Relaxed structures from a DFT study of gaseous FeF2; name: iron difluoride

They can include metastable forms and fragments. An ion may have rearranged or come apart. Learned potentials proposed many of the starting structures.

The neutral form of FeF2 (2 F and 1 Fe atoms, quintet), relaxed in ωB97X-D3(BJ):
3
pbc="F F F"
Fe 0 0 0
F -1.446 0.434 0.907
F 1.446 -0.434 -0.907

The cation of FeF2 (2 F and 1 Fe atoms, charge +1, sextet), relaxed in ωB97X-D3(BJ):
3
pbc="F F F"
Fe -0.198 -0.172 -0.229
F -1.215 0.502 0.941
F 1.414 -0.33 -0.712

The anion of FeF2 (2 F and 1 Fe atoms, charge -1, quartet), relaxed in ωB97X-D3(BJ):
3
pbc="F F F"
Fe 0 0 0
F 1.558 0.74 -0.584
F -1.558 -0.74 0.585
